Relaxed point defects in Al2BiSb (I-42d)

Each is one defect in a periodic cell, named by the atoms that it adds and removes. Nearby atoms may have rearranged, and its site needn't be the most stable one. Unless it was free, the lattice is the bulk crystal's, which may come from another functional.

I in place of one Sb atom (Al24Bi12ISb11, charge -3, atomic moments summing to 0.3 μB), loosely relaxed in r2SCAN:
48
Lattice="3.1381 -9.4144 -6.2505 3.1381 9.4144 -6.2505 9.4144 -3.1381 6.2505" pbc="T T T"
Bi 6.189 -2.995 -9.285
Al 9.013 -2.651 -9.044
Al 4.592 1.728 -8.059
Al 4.682 -4.696 -7.748
I 6.593 0.285 -7.116
Sb 6.259 -6.224 -6.197
Bi 15.638 -3.13 -6.221
Bi 9.186 -3 -6.223
Bi 3.194 3.168 -6.188
Bi 3.349 -2.885 -6.113
Bi 9.228 2.876 -5.974
Al 11.034 -1.583 -4.781
Al 4.762 -7.842 -4.676
Al 13.984 -4.73 -4.706
Al 7.781 -4.7 -4.573
Al 4.78 4.866 -4.545
Al 5.102 -1.247 -4.374
Al 6.915 0.672 -4.257
Sb 6.374 -9.385 -3.215
Bi 3.156 -6.112 -3.242
Sb 12.484 -3.129 -3.179
Bi 9.428 -0.047 -3.192
Sb 6.233 3.108 -3.183
Bi 9.435 -6.284 -3.054
Sb 12.534 3.104 -3.098
Bi 9.413 6.245 -3.139
Sb 6.27 -3.216 -2.952
Bi 3.07 0.03 -2.988
Al 10.978 -10.912 -1.596
Al 7.972 -1.695 -1.554
Al 7.649 4.746 -1.562
Al 7.771 -7.854 -1.484
Al 11.031 -4.638 -1.493
Al 1.519 -1.644 -1.508
Al 10.943 1.572 -1.535
Al 4.671 1.716 -1.522
Al 4.775 -4.781 -1.398
Bi 6.368 0.03 -0.107
Sb 9.34 3.172 -0.075
Sb 9.444 -9.377 -0.024
Sb 3.17 -3.126 -0.009
Sb 9.434 -3.182 0.095
Al 10.964 -7.677 1.449
Al 7.849 -4.822 1.543
Al 4.744 -1.518 1.484
Al 10.949 -1.566 1.605
Al 7.905 1.596 1.557
Sb 9.433 0.043 3.131

I in place of one Sb atom (Al24Bi12ISb11, charge -1, atomic moments summing to 0.3 μB), loosely relaxed in r2SCAN:
48
Lattice="3.1381 -9.4144 -6.2505 3.1381 9.4144 -6.2505 9.4144 -3.1381 6.2505" pbc="T T T"
Bi 6.188 -3.139 -9.43
Al 8.726 -2.34 -8.795
Al 4.625 1.672 -8.077
Al 4.696 -4.682 -7.71
I 6.556 0.161 -7.042
Bi 9.396 -3.155 -6.269
Sb 6.263 -6.223 -6.18
Bi 15.648 -3.106 -6.224
Bi 3.382 -2.832 -6.116
Bi 9.238 2.907 -5.97
Al 11.087 -1.522 -4.822
Al 4.748 -7.825 -4.664
Al 14 -4.699 -4.743
Al 4.738 4.746 -4.698
Al 7.791 -4.682 -4.606
Al 5.009 -1.263 -4.225
Al 6.832 0.633 -4.216
Sb 6.432 -9.31 -3.225
Bi 3.183 -6.117 -3.188
Sb 12.485 -3.123 -3.211
Bi 9.373 -0.073 -3.243
Sb 6.2 3.08 -3.198
Bi 9.448 -6.242 -3.063
Sb 12.525 3.136 -3.121
Sb 6.292 -3.233 -2.963
Bi 2.992 0.065 -2.948
Al 10.981 -10.893 -1.594
Al 7.97 -1.707 -1.556
Al 10.954 1.551 -1.621
Al 7.804 4.601 -1.606
Al 7.809 -7.781 -1.453
Al 11.042 -4.602 -1.502
Al 1.491 -1.66 -1.486
Al 4.655 1.702 -1.503
Al 4.792 -4.765 -1.378
Bi 6.361 0.018 -0.106
Sb 9.409 3.094 -0.062
Sb 9.507 -9.302 -0.028
Sb 3.157 -3.129 -0.002
Bi 12.559 -0.051 -0.022
Sb 9.43 -3.179 0.093
Al 11.029 -7.643 1.506
Al 7.831 -4.783 1.527
Al 4.729 -1.521 1.487
Al 10.906 -1.549 1.609
Al 7.889 1.592 1.563
Bi 6.274 -3.143 3.11
Sb 9.432 0.077 3.15

I in place of one Sb atom (Al24Bi12ISb11, charge +1, atomic moments summing to 0.3 μB), relaxed in r2SCAN:
48
Lattice="3.1381 -9.4144 -6.2505 3.1381 9.4144 -6.2505 9.4144 -3.1381 6.2505" pbc="T T T"
Bi 6.132 -3.053 -9.303
Al 8.667 -2.344 -8.652
Al 4.582 1.649 -7.889
Al 4.7 -4.832 -7.811
Sb 6.281 -6.304 -6.261
Bi 9.421 -3.157 -6.173
I 6.26 0.015 -6.209
Bi 3.179 3.199 -6.162
Al 4.752 -7.87 -4.728
Al 7.754 -4.739 -4.679
Al 14.031 -4.676 -4.736
Al 11.079 -1.542 -4.71
Al 4.608 -1.656 -4.562
Al 7.871 1.714 -4.556
Al 4.76 4.876 -4.564
Sb 6.313 -9.353 -3.174
Bi 3.171 -6.28 -3.144
Bi 9.409 -6.284 -3.133
Sb 6.28 -3.139 -3.125
Sb 12.533 -3.147 -3.128
Bi 3.091 0.048 -3.1
Bi 9.438 -0.017 -3.136
Sb 12.539 3.131 -3.136
Sb 6.232 3.189 -3.092
Bi 9.375 6.256 -3.124
Al 10.971 -10.945 -1.6
Al 7.869 -7.92 -1.555
Al 10.958 -4.652 -1.566
Al 4.678 -4.624 -1.551
Al 1.554 -1.647 -1.567
Al 7.862 -1.629 -1.572
Al 4.737 1.609 -1.545
Al 11.014 1.608 -1.549
Al 7.841 4.639 -1.497
Sb 9.447 -9.419 -0.021
Bi 6.28 -6.267 -0.042
Bi 12.541 -6.303 -0.038
Sb 9.404 -3.152 -0.005
Sb 3.137 -3.109 0.002
Bi 6.324 -0.008 -0.02
Sb 9.439 3.106 -0.012
Al 10.9 -1.555 1.531
Al 4.667 -1.536 1.544
Al 10.914 -7.845 1.575
Al 7.885 -4.703 1.581
Al 7.914 1.579 1.554
Sb 9.394 -0.011 3.105
Bi 9.4 -3.142 6.215

I in place of one Sb atom (Al24Bi12ISb11, charge +2), relaxed in HSE06:
48
Lattice="3.1381 -9.4144 -6.2505 3.1381 9.4144 -6.2505 9.4144 -3.1381 6.2505" pbc="T T T"
Bi 6.241 -3.175 -9.428
Al 8.024 -1.703 -8.001
Al 4.548 1.69 -8.01
Al 4.727 -4.81 -7.824
Sb 6.292 -6.29 -6.265
I 6.287 -0.01 -6.252
Bi 9.442 -3.173 -6.216
Al 4.779 -7.874 -4.736
Al 7.78 -4.743 -4.686
Al 14.075 -4.705 -4.745
Al 11.082 -1.559 -4.713
Al 4.798 4.71 -4.716
Al 4.582 -1.739 -4.527
Al 7.981 1.718 -4.524
Sb 6.306 -9.39 -3.155
Bi 3.2 -6.26 -3.177
Sb 12.544 -3.187 -3.164
Bi 9.43 -6.287 -3.139
Sb 6.308 -3.161 -3.118
Bi 9.45 -0.062 -3.096
Bi 3.12 0.038 -3.102
Sb 6.259 3.149 -3.118
Al 10.996 -10.924 -1.586
Al 7.886 -7.922 -1.568
Al 4.702 -4.634 -1.551
Al 10.957 -4.64 -1.57
Al 1.563 -1.653 -1.573
Al 10.995 1.644 -1.577
Al 7.872 4.642 -1.573
Al 7.826 -1.633 -1.526
Al 4.739 1.617 -1.539
Bi 6.315 -6.264 -0.052
Bi 12.538 -6.307 -0.067
Sb 9.442 -9.426 -0.02
Sb 9.403 -3.156 -0.006
Sb 3.143 -3.132 -0.015
Bi 6.287 0.001 0.019
Bi 12.531 0.009 0.027
Sb 9.422 3.125 -0.018
Al 10.917 -7.849 1.552
Al 7.909 -4.709 1.576
Al 4.657 -1.587 1.556
Al 10.891 -1.59 1.552
Al 7.93 1.571 1.559
Sb 9.422 -6.287 3.103
Bi 6.281 -3.14 3.118
Sb 9.423 -0.004 3.107
Bi 9.423 -3.141 6.211

I in place of one Sb atom (Al24Bi12ISb11, charge +1, atomic moments summing to 0.3 μB), loosely relaxed in HSE06:
48
Lattice="3.1381 -9.4144 -6.2505 3.1381 9.4144 -6.2505 9.4144 -3.1381 6.2505" pbc="T T T"
Bi 6.137 -3.078 -9.33
Al 8.65 -2.329 -8.639
Al 4.566 1.66 -7.904
Al 4.697 -4.833 -7.81
Sb 6.281 -6.301 -6.262
Bi 9.436 -3.171 -6.176
I 6.231 0.036 -6.188
Bi 3.171 3.199 -6.166
Al 4.758 -7.871 -4.729
Al 7.758 -4.741 -4.679
Al 14.03 -4.679 -4.739
Al 11.08 -1.544 -4.709
Al 4.772 4.862 -4.577
Al 4.6 -1.669 -4.547
Al 7.881 1.722 -4.544
Sb 6.324 -9.357 -3.186
Bi 3.174 -6.278 -3.148
Bi 9.412 -6.284 -3.131
Sb 12.533 -3.153 -3.134
Sb 6.286 -3.144 -3.124
Bi 9.44 -0.02 -3.131
Bi 3.09 0.05 -3.096
Sb 12.539 3.133 -3.136
Sb 6.235 3.194 -3.09
Bi 9.373 6.257 -3.124
Al 10.969 -10.943 -1.598
Al 7.87 -7.923 -1.558
Al 4.678 -4.621 -1.551
Al 10.955 -4.645 -1.566
Al 1.555 -1.651 -1.566
Al 7.858 -1.628 -1.567
Al 4.736 1.617 -1.546
Al 11.012 1.616 -1.549
Al 7.85 4.633 -1.502
Sb 9.445 -9.419 -0.02
Bi 6.283 -6.263 -0.042
Bi 12.536 -6.303 -0.04
Sb 3.139 -3.109 0.004
Sb 9.404 -3.148 -0.005
Bi 6.321 -0.001 -0.02
Sb 9.437 3.103 -0.009
Al 10.899 -1.554 1.534
Al 4.672 -1.541 1.539
Al 10.909 -7.845 1.576
Al 7.891 -4.698 1.581
Al 7.917 1.576 1.558
Sb 9.395 -0.013 3.108
Bi 9.402 -3.142 6.215

I in place of one Sb atom (Al24Bi12ISb11), loosely relaxed in HSE06:
48
Lattice="3.1381 -9.4144 -6.2505 3.1381 9.4144 -6.2505 9.4144 -3.1381 6.2505" pbc="T T T"
Bi 6.14 -2.916 -9.153
Al 8.942 -2.553 -8.861
Al 4.697 -4.809 -7.864
Al 4.521 1.7 -7.86
Sb 6.259 -6.296 -6.285
Bi 9.359 -3.114 -6.192
I 6.231 0.022 -6.192
Bi 3.236 3.307 -6.074
Al 4.762 -7.888 -4.746
Al 7.763 -4.752 -4.695
Al 14.029 -4.728 -4.689
Al 11.068 -1.584 -4.712
Al 4.584 -1.676 -4.556
Al 7.874 1.702 -4.548
Al 4.888 5.06 -4.391
Sb 6.279 -9.377 -3.169
Bi 3.157 -6.304 -3.16
Bi 9.41 -6.289 -3.128
Sb 6.286 -3.149 -3.139
Sb 12.541 -3.144 -3.122
Bi 9.458 -0.022 -3.137
Bi 3.07 0.058 -3.117
Sb 12.51 3.12 -3.137
Sb 6.246 3.171 -3.084
Bi 9.36 6.234 -3.131
Al 10.962 -10.967 -1.599
Al 7.856 -7.946 -1.585
Al 4.672 -4.634 -1.586
Al 10.956 -4.64 -1.567
Al 1.542 -1.652 -1.59
Al 7.853 -1.619 -1.58
Al 4.726 1.609 -1.551
Al 11.012 1.599 -1.512
Al 7.808 4.644 -1.471
Bi 6.274 -6.276 -0.057
Sb 9.426 -9.439 -0.026
Bi 12.515 -6.324 -0.04
Sb 3.154 -3.099 -0.043
Sb 9.405 -3.133 -0.01
Bi 6.315 -0.003 -0.018
Sb 9.426 3.112 -0.003
Bi 12.52 6.24 -0.023
Al 4.65 -1.54 1.536
Al 10.915 -1.512 1.496
Al 10.886 -7.859 1.578
Al 7.885 -4.703 1.566
Al 7.915 1.573 1.554
Sb 9.382 -0.029 3.103

I in place of one Sb atom (Al24Bi12ISb11, charge -1, atomic moments summing to 0.3 μB), loosely relaxed in HSE06:
48
Lattice="3.1381 -9.4144 -6.2505 3.1381 9.4144 -6.2505 9.4144 -3.1381 6.2505" pbc="T T T"
Bi 6.183 -3.149 -9.445
Al 8.696 -2.32 -8.764
Al 4.616 1.678 -8.08
Al 4.697 -4.685 -7.711
I 6.565 0.194 -7.036
Bi 9.41 -3.169 -6.265
Sb 6.263 -6.226 -6.18
Bi 15.654 -3.107 -6.232
Bi 3.375 -2.84 -6.114
Bi 9.214 2.875 -5.95
Al 11.082 -1.524 -4.817
Al 4.75 -7.826 -4.662
Al 13.999 -4.695 -4.748
Al 4.745 4.74 -4.701
Al 7.793 -4.687 -4.605
Al 5.016 -1.261 -4.22
Al 6.838 0.643 -4.206
Sb 6.427 -9.31 -3.213
Bi 3.183 -6.117 -3.186
Sb 12.485 -3.123 -3.212
Bi 9.377 -0.063 -3.244
Sb 6.204 3.087 -3.198
Bi 9.463 -6.248 -3.074
Sb 12.519 3.141 -3.134
Sb 6.295 -3.23 -2.965
Bi 2.991 0.06 -2.941
Al 10.969 -10.894 -1.59
Al 7.969 -1.702 -1.556
Al 10.951 1.566 -1.626
Al 7.81 4.595 -1.608
Al 7.806 -7.764 -1.456
Al 11.042 -4.599 -1.501
Al 1.493 -1.676 -1.483
Al 4.659 1.706 -1.508
Al 4.81 -4.775 -1.378
Bi 6.353 0.014 -0.104
Sb 9.413 3.098 -0.062
Sb 9.489 -9.301 -0.033
Sb 3.17 -3.143 0.002
Bi 12.554 -0.036 -0.032
Sb 9.442 -3.165 0.095
Al 11.019 -7.651 1.503
Al 7.832 -4.791 1.497
Al 4.722 -1.524 1.496
Al 10.914 -1.539 1.611
Al 7.902 1.589 1.557
Bi 6.276 -3.158 3.099
Sb 9.429 0.071 3.158

I in place of one Sb atom (Al24Bi12ISb11, charge -2), relaxed in HSE06:
48
Lattice="3.1381 -9.4144 -6.2505 3.1381 9.4144 -6.2505 9.4144 -3.1381 6.2505" pbc="T T T"
Bi 6.161 -3.015 -9.339
Al 8.907 -2.594 -8.967
Al 4.582 1.724 -8.04
Al 4.694 -4.68 -7.742
I 6.536 0.213 -7.033
Sb 6.26 -6.221 -6.184
Bi 9.291 -3.087 -6.243
Bi 15.645 -3.134 -6.229
Bi 3.167 3.212 -6.223
Bi 3.364 -2.865 -6.108
Bi 9.24 2.88 -5.98
Al 11.055 -1.566 -4.8
Al 4.772 -7.86 -4.674
Al 13.969 -4.716 -4.733
Al 7.815 -4.708 -4.588
Al 4.803 4.883 -4.57
Al 5.042 -1.274 -4.204
Al 6.858 0.635 -4.192
Sb 6.381 -9.384 -3.202
Bi 3.175 -6.145 -3.215
Sb 12.497 -3.109 -3.193
Bi 9.396 -0.052 -3.229
Sb 6.203 3.081 -3.209
Sb 12.518 3.129 -3.136
Bi 9.464 -6.279 -3.048
Sb 6.302 -3.251 -2.954
Bi 3.002 0.067 -2.96
Al 10.965 -10.919 -1.596
Al 7.968 -1.697 -1.557
Al 10.928 1.6 -1.585
Al 7.701 4.684 -1.62
Al 7.79 -7.831 -1.487
Al 11.053 -4.607 -1.501
Al 1.501 -1.675 -1.503
Al 4.663 1.712 -1.512
Al 4.792 -4.79 -1.401
Bi 6.368 0.031 -0.107
Sb 9.353 3.154 -0.083
Sb 9.467 -9.344 -0.03
Sb 3.195 -3.126 -0.022
Sb 9.457 -3.157 0.086
Al 11 -7.675 1.489
Al 7.855 -4.797 1.485
Al 4.743 -1.512 1.481
Al 10.932 -1.512 1.589
Al 7.922 1.6 1.557
Bi 6.278 -3.179 3.081
Sb 9.421 0.054 3.158

I in place of one Sb atom (Al24Bi12ISb11, charge -4), relaxed in HSE06:
48
Lattice="3.1381 -9.4144 -6.2505 3.1381 9.4144 -6.2505 9.4144 -3.1381 6.2505" pbc="T T T"
Bi 6.158 -3.14 -9.333
Al 8.886 -2.582 -8.916
Al 4.508 1.745 -8.093
Al 4.604 -4.72 -7.717
I 6.455 0.14 -7.552
Sb 12.505 -0.009 -6.261
Sb 6.222 -6.255 -6.196
Bi 15.624 -3.166 -6.219
Bi 9.136 -2.967 -6.149
Bi 3.334 -2.879 -6.078
Bi 9.183 2.872 -6.061
Bi 3.305 3.154 -6.068
Al 4.7 -7.839 -4.659
Al 10.939 -1.53 -4.693
Al 5.436 -0.999 -4.721
Al 7.721 -4.721 -4.562
Al 13.971 -4.71 -4.628
Al 7.338 1.022 -4.523
Al 4.946 4.837 -4.452
Sb 6.357 -9.401 -3.253
Bi 3.082 -6.068 -3.273
Sb 12.392 -3.118 -3.173
Bi 3.2 -0.058 -3.104
Sb 12.524 3.093 -3.066
Bi 9.364 6.187 -3.108
Bi 9.396 -6.304 -3.05
Sb 6.252 -3.125 -3.038
Bi 9.49 0.037 -3.001
Sb 6.328 3.097 -3.02
Al 10.93 -10.954 -1.573
Al 7.745 -7.914 -1.508
Al 4.768 -4.713 -1.495
Al 11.007 -4.677 -1.469
Al 7.966 -1.717 -1.541
Al 1.573 -1.617 -1.549
Al 4.643 1.674 -1.525
Al 11.052 1.576 -1.374
Al 7.644 4.759 -1.426
Bi 6.361 0.01 -0.091
Sb 3.182 -3.139 -0.016
Sb 9.363 3.167 0.013
Sb 9.418 -3.205 0.125
Al 10.89 -7.656 1.384
Al 4.748 -1.553 1.488
Al 7.818 -4.871 1.566
Al 10.972 -1.596 1.643
Al 7.892 1.57 1.587
Sb 9.398 -0.01 3.155

I in place of one Sb atom (Al24Bi12ISb11, charge -3, atomic moments summing to 0.4 μB), loosely relaxed in HSE06:
48
Lattice="3.1381 -9.4144 -6.2505 3.1381 9.4144 -6.2505 9.4144 -3.1381 6.2505" pbc="T T T"
Bi 6.159 -3.014 -9.295
Al 8.918 -2.566 -8.931
Al 4.614 1.732 -8.019
Al 4.65 -4.71 -7.759
I 6.679 0.4 -7.021
Sb 6.235 -6.232 -6.208
Bi 9.285 -3.098 -6.215
Bi 15.638 -3.142 -6.231
Bi 3.21 3.202 -6.182
Bi 3.31 -2.915 -6.133
Bi 9.263 2.908 -5.978
Al 11.042 -1.583 -4.759
Al 4.744 -7.841 -4.671
Al 13.981 -4.717 -4.704
Al 7.765 -4.721 -4.592
Al 4.813 4.906 -4.533
Al 5.061 -1.291 -4.385
Al 6.821 0.613 -4.103
Sb 6.365 -9.361 -3.199
Bi 3.148 -6.106 -3.236
Sb 12.513 -3.116 -3.162
Bi 9.422 -0.015 -3.222
Sb 6.208 3.111 -3.174
Bi 9.406 6.223 -3.167
Bi 9.454 -6.285 -3.084
Sb 12.524 3.118 -3.134
Sb 6.285 -3.211 -2.976
Bi 3.06 0.019 -2.992
Al 10.95 -10.933 -1.595
Al 7.97 -1.675 -1.579
Al 10.966 1.579 -1.557
Al 7.708 4.678 -1.581
Al 7.786 -7.818 -1.493
Al 11.032 -4.633 -1.512
Al 1.515 -1.665 -1.517
Al 4.656 1.702 -1.521
Al 4.807 -4.773 -1.419
Bi 6.35 0.013 -0.106
Sb 9.379 3.146 -0.068
Sb 9.421 -9.383 -0.035
Sb 3.185 -3.134 -0.025
Sb 9.465 -3.142 0.067
Al 10.942 -7.701 1.434
Al 7.882 -4.783 1.483
Al 4.714 -1.524 1.497
Al 7.916 1.581 1.541
Al 10.963 -1.548 1.596
Sb 9.41 0.017 3.131

Nb in place of one Al atom (Al23Bi12NbSb12, charge +2), loosely relaxed in r2SCAN:
48
Lattice="3.1381 -9.4144 -6.2505 3.1381 9.4144 -6.2505 9.4144 -3.1381 6.2505" pbc="T T T"
Bi 6.289 -3.157 -9.389
Sb 9.486 -0.067 -9.34
Al 4.657 -4.735 -7.853
Al 7.806 -1.535 -7.783
Al 4.656 1.474 -7.784
Sb 6.258 -6.271 -6.268
Bi 9.405 -3.151 -6.259
Bi 3.147 -3.108 -6.261
Sb 6.277 0.015 -6.25
Bi 15.675 -3.155 -6.226
Sb 12.554 -0.017 -6.231
Bi 9.416 3.128 -6.226
Sb 6.278 6.26 -6.248
Al 11.015 -1.566 -4.681
Al 4.768 -1.549 -4.689
Al 7.777 1.566 -4.672
Al 4.775 4.69 -4.694
Nb 4.777 -7.863 -4.637
Al 14.004 -4.759 -4.639
Al 7.785 -4.686 -4.648
Bi 9.43 -6.27 -3.136
Bi 3.098 -6.243 -3.133
Sb 6.263 -3.115 -3.13
Sb 12.53 -3.136 -3.139
Bi 3.125 0.011 -3.148
Bi 9.408 0.004 -3.131
Sb 6.271 3.143 -3.127
Sb 12.539 3.156 -3.113
Bi 9.419 6.251 -3.113
Al 10.959 -10.882 -1.598
Al 10.97 -4.633 -1.561
Al 1.62 -1.65 -1.584
Al 7.855 -1.626 -1.572
Al 4.726 1.595 -1.599
Al 10.979 1.622 -1.575
Al 7.831 4.642 -1.56
Al 7.887 -7.864 -1.534
Al 4.757 -4.627 -1.537
Sb 9.41 -3.131 -0.009
Bi 6.305 0.021 -0.021
Bi 12.548 0.017 -0.011
Sb 9.417 3.135 -0.027
Al 10.887 -7.774 1.508
Al 7.922 -4.694 1.548
Al 4.71 -1.595 1.499
Al 10.923 -1.568 1.538
Al 7.916 1.584 1.558
Sb 9.417 -0.008 3.099

Nb in place of one Al atom (Al23Bi12NbSb12, atomic moments summing to 1.6 μB), loosely relaxed in r2SCAN:
48
Lattice="3.1381 -9.4144 -6.2505 3.1381 9.4144 -6.2505 9.4144 -3.1381 6.2505" pbc="T T T"
Bi 6.274 -3.133 -9.394
Sb 9.479 -0.064 -9.3
Bi 6.219 3.193 -9.33
Al 4.697 -4.748 -7.842
Al 7.837 -1.537 -7.785
Al 4.677 1.511 -7.789
Sb 6.322 -6.229 -6.315
Sb 6.275 0.003 -6.254
Bi 9.425 -3.143 -6.235
Sb 6.266 6.281 -6.248
Nb 4.791 -7.842 -4.659
Al 7.79 -4.697 -4.677
Al 14.029 -4.727 -4.692
Al 4.767 -1.564 -4.691
Al 11.051 -1.563 -4.68
Al 7.801 1.571 -4.705
Al 4.764 4.706 -4.692
Sb 6.296 3.144 -3.157
Bi 9.42 -6.28 -3.131
Sb 6.27 -3.131 -3.128
Sb 12.549 -3.141 -3.127
Bi 3.133 -0.003 -3.135
Bi 9.414 0 -3.132
Sb 12.535 3.148 -3.13
Al 10.967 -10.924 -1.578
Al 10.979 -4.645 -1.567
Al 1.567 -1.638 -1.574
Al 7.844 -1.627 -1.566
Al 4.728 1.638 -1.603
Al 10.977 1.629 -1.566
Al 7.837 4.651 -1.565
Al 7.886 -7.91 -1.539
Al 4.707 -4.628 -1.547
Sb 9.439 -9.423 0.016
Bi 6.291 -6.274 -0.013
Bi 12.555 -6.267 -0.013
Sb 9.411 -3.138 -0.01
Bi 6.27 0.004 -0.02
Bi 12.527 0.003 0.011
Sb 9.398 3.127 -0.015
Bi 12.511 6.242 -0.02
Al 4.655 -1.577 1.546
Al 10.912 -7.812 1.557
Al 7.905 -4.702 1.555
Al 10.908 -1.574 1.569
Al 7.896 1.564 1.554
Bi 6.273 -3.146 3.114
Sb 9.4 -0.002 3.117

Nb in place of one Al atom (Al23Bi12NbSb12, charge -2, atomic moments summing to 2.5 μB), loosely relaxed in r2SCAN:
48
Lattice="3.1381 -9.4144 -6.2505 3.1381 9.4144 -6.2505 9.4144 -3.1381 6.2505" pbc="T T T"
Bi 6.274 -3.009 -9.441
Bi 6.307 3.134 -9.295
Sb 9.415 -0.045 -9.194
Al 4.628 -4.662 -8.041
Al 4.701 1.52 -7.79
Al 7.918 -1.638 -7.672
Sb 6.371 -6.14 -6.786
Sb 6.288 -0.024 -6.264
Sb 6.25 6.342 -6.189
Bi 3.31 -9.191 -6.132
Sb 12.602 -0.061 -6.143
Bi 9.241 -3.399 -6.009
Al 14.112 -4.567 -4.786
Al 7.853 1.572 -4.765
Al 10.992 -1.673 -4.718
Al 4.756 -1.61 -4.741
Al 4.739 4.74 -4.668
Nb 5.234 -7.485 -4.628
Al 7.281 -5.231 -4.469
Bi 3.111 -0.051 -3.204
Bi 9.422 -0.016 -3.15
Sb 6.366 3.158 -3.235
Bi 9.416 -6.35 -3.115
Sb 6.205 -3.164 -3.117
Sb 12.553 -3.144 -3.112
Bi 9.408 6.309 -3.082
Al 4.79 1.589 -1.786
Al 10.976 -4.672 -1.574
Al 7.818 -1.64 -1.592
Al 10.972 1.641 -1.581
Al 11.033 -10.925 -1.519
Al 7.943 -8.006 -1.495
Al 4.639 -4.601 -1.485
Al 1.528 -1.55 -1.49
Al 7.776 4.701 -1.514
Bi 6.343 -6.263 -0.056
Bi 6.228 0.007 -0.054
Bi 12.526 -6.336 -0.027
Sb 9.387 -3.153 -0.024
Bi 12.528 0.016 0.008
Sb 9.438 3.194 -0.039
Al 10.89 -1.567 1.538
Al 7.885 1.603 1.468
Al 7.879 -4.697 1.594
Al 4.618 -1.506 1.643
Al 10.949 -7.87 1.661
Sb 9.328 0.006 3.032
Sb 9.423 -6.234 3.149

Nb in place of one Al atom (Al23Bi12NbSb12, charge -4), loosely relaxed in r2SCAN:
48
Lattice="3.1381 -9.4144 -6.2505 3.1381 9.4144 -6.2505 9.4144 -3.1381 6.2505" pbc="T T T"
Al 5.568 -0.603 -10.153
Bi 6.2 2.992 -9.583
Bi 6.27 -3.136 -9.322
Al 4.721 -4.826 -7.838
Al 7.943 -1.558 -7.814
Al 4.629 1.644 -7.751
Sb 6.103 -6.489 -6.277
Sb 6.247 -0.03 -6.329
Sb 12.484 -0.049 -6.312
Bi 9.428 -3.247 -6.234
Nb 4.09 -8.487 -5.304
Al 7.688 -4.861 -4.791
Al 4.752 -1.627 -4.767
Al 11.043 -1.629 -4.673
Al 7.749 1.538 -4.739
Al 4.747 4.777 -4.689
Sb 6.107 -9.47 -3.359
Bi 9.358 -6.353 -3.161
Sb 6.247 -3.216 -3.203
Bi 3.147 -0.06 -3.185
Sb 6.304 3.185 -3.184
Bi 9.388 -0.025 -3.139
Sb 12.508 -3.112 -2.996
Al 7.714 -8.041 -1.698
Al 4.611 -4.774 -1.707
Al 4.691 1.672 -1.667
Al 7.794 -1.68 -1.595
Al 10.884 1.736 -1.579
Al 7.948 4.625 -1.606
Al 10.935 -4.724 -1.545
Al 11.82 -10.36 -0.724
Al 2.329 -0.718 -0.599
Bi 11.927 5.543 -0.584
Bi 6.248 -6.319 -0.082
Sb 3.17 -3.198 -0.069
Bi 12.476 -6.402 0.009
Sb 9.343 -3.206 0.006
Bi 6.181 -0.062 -0.041
Bi 12.448 0.089 0.041
Sb 9.424 3.2 0.104
Al 7.867 1.546 1.46
Al 10.7 -7.865 1.641
Al 7.802 -4.761 1.648
Al 4.668 -1.736 1.645
Al 10.884 -1.596 1.571
Sb 9.367 0.001 3.083
Sb 9.437 -6.178 3.216
Bi 6.428 -3.014 3.289

Nb in place of one Al atom (Al23Bi12NbSb12, charge -3, atomic moments summing to 0.7 μB), loosely relaxed in r2SCAN:
48
Lattice="3.1381 -9.4144 -6.2505 3.1381 9.4144 -6.2505 9.4144 -3.1381 6.2505" pbc="T T T"
Al 5.476 -0.63 -10.249
Sb 9.22 -0.058 -9.594
Bi 6.273 -3.124 -9.329
Al 4.704 -4.808 -7.849
Al 7.93 -1.566 -7.801
Al 4.646 1.633 -7.768
Sb 6.086 -6.491 -6.277
Sb 6.265 -0.014 -6.325
Sb 12.455 0.001 -6.266
Bi 9.415 -3.24 -6.219
Nb 4.111 -8.529 -5.371
Al 7.671 -4.854 -4.776
Al 4.782 -1.623 -4.775
Al 11.013 -1.607 -4.655
Al 7.752 1.552 -4.722
Al 4.756 4.769 -4.681
Bi 3.113 -6.457 -3.343
Bi 9.347 -6.353 -3.16
Sb 6.255 -3.204 -3.189
Bi 3.186 -0.047 -3.208
Sb 6.315 3.2 -3.163
Bi 9.384 -0.001 -3.117
Sb 12.487 -3.101 -3.001
Al 7.692 -8.015 -1.689
Al 4.642 -4.786 -1.706
Al 4.697 1.682 -1.672
Al 7.801 -1.668 -1.585
Al 7.951 4.634 -1.564
Al 10.918 -4.718 -1.546
Al 10.898 1.724 -1.537
Al 11.659 -10.479 -0.804
Al 2.313 -0.801 -0.693
Bi 11.941 5.469 -0.689
Sb 3.203 -3.223 -0.055
Bi 12.492 -6.367 -0.003
Bi 6.261 -6.302 -0.044
Sb 9.344 -3.195 0.014
Bi 6.197 -0.036 -0.045
Bi 12.471 0.066 0.052
Sb 9.445 3.21 0.14
Al 7.873 1.545 1.489
Al 4.667 -1.688 1.625
Al 10.886 -1.605 1.579
Al 10.783 -7.852 1.658
Al 7.815 -4.728 1.674
Sb 9.371 -0.008 3.104
Sb 9.442 -6.187 3.234
Bi 6.409 -2.981 3.313
